Relaxed surfaces of Sc3TaN4 (Cmmm)

Miller indices refer to the conventional cell with roughly a = 6.4 Å, b = 8.9 Å, c = 3.2 Å. A slab's termination, or an adsorbate's site, needn't be the most stable one. Unless it was free, the lattice is the bulk crystal's, which may come from another functional.

A (201) slab with O added as an adsorbate (16 N, 1 O, 12 Sc and 4 Ta atoms), relaxed in RPBE with the first 16 atoms held:
33
Lattice="6.3546 0 0 0.0113 6.3546 0 0 0 21.716" pbc="T T F"
N 6.287 3.234 6.219
N 3.245 6.281 6.219
N 6.29 6.279 6.215
Sc 1.59 1.587 6.307
Sc 4.758 1.58 6.288
N 3.218 3.213 6.253
Sc 1.589 4.755 6.288
Ta 4.77 4.761 6.436
N 1.604 1.601 8.444
N 4.742 1.613 8.446
N 1.622 4.739 8.446
N 4.754 4.746 8.422
Sc 0.025 0.025 8.522
Sc 3.158 0.02 8.515
Ta 3.15 3.144 8.548
Sc 0.026 3.158 8.515
N 0.052 0.052 10.709
Ta 1.619 1.616 10.685
Sc 4.792 4.783 10.749
N 3.159 0.045 10.777
Sc 4.809 1.571 10.766
N 0.05 3.159 10.777
N 3.177 3.172 10.771
Sc 1.58 4.807 10.766
N 1.559 1.556 12.902
Sc 3.198 3.192 12.931
Sc 3.174 0.015 12.975
N 4.805 1.567 12.98
Sc 0.021 3.174 12.975
N 1.575 4.802 12.98
N 4.821 4.813 12.982
Ta 6.358 6.346 13.345
O 0.034 0.035 15.098

A (201) slab (16 N, 12 Sc and 4 Ta atoms), relaxed in RPBE with the first 16 atoms held:
32
Lattice="6.3546 0 0 0.0113 6.3546 0 0 0 21.716" pbc="T T F"
N 6.287 3.234 6.219
N 3.245 6.281 6.219
N 6.29 6.279 6.215
Sc 1.59 1.587 6.307
Sc 4.758 1.58 6.288
N 3.218 3.213 6.253
Sc 1.589 4.755 6.288
Ta 4.77 4.761 6.436
N 1.604 1.601 8.444
N 4.742 1.613 8.446
N 1.622 4.739 8.446
N 4.754 4.746 8.422
Sc 0.025 0.025 8.522
Sc 3.158 0.02 8.515
Ta 3.15 3.144 8.548
Sc 0.026 3.158 8.515
Ta 1.635 1.632 10.668
Sc 4.758 1.619 10.701
Sc 1.628 4.755 10.701
Sc 4.762 4.753 10.693
N 0.032 0.032 10.791
N 3.163 0.038 10.771
N 0.043 3.163 10.771
N 3.18 3.175 10.773
Ta 0.014 0.014 12.778
Sc 3.196 0.022 12.927
Sc 0.028 3.196 12.927
Sc 3.198 3.192 12.909
N 4.854 1.543 12.998
N 1.567 1.564 12.962
N 1.552 4.851 12.998
N 4.86 4.851 13.001
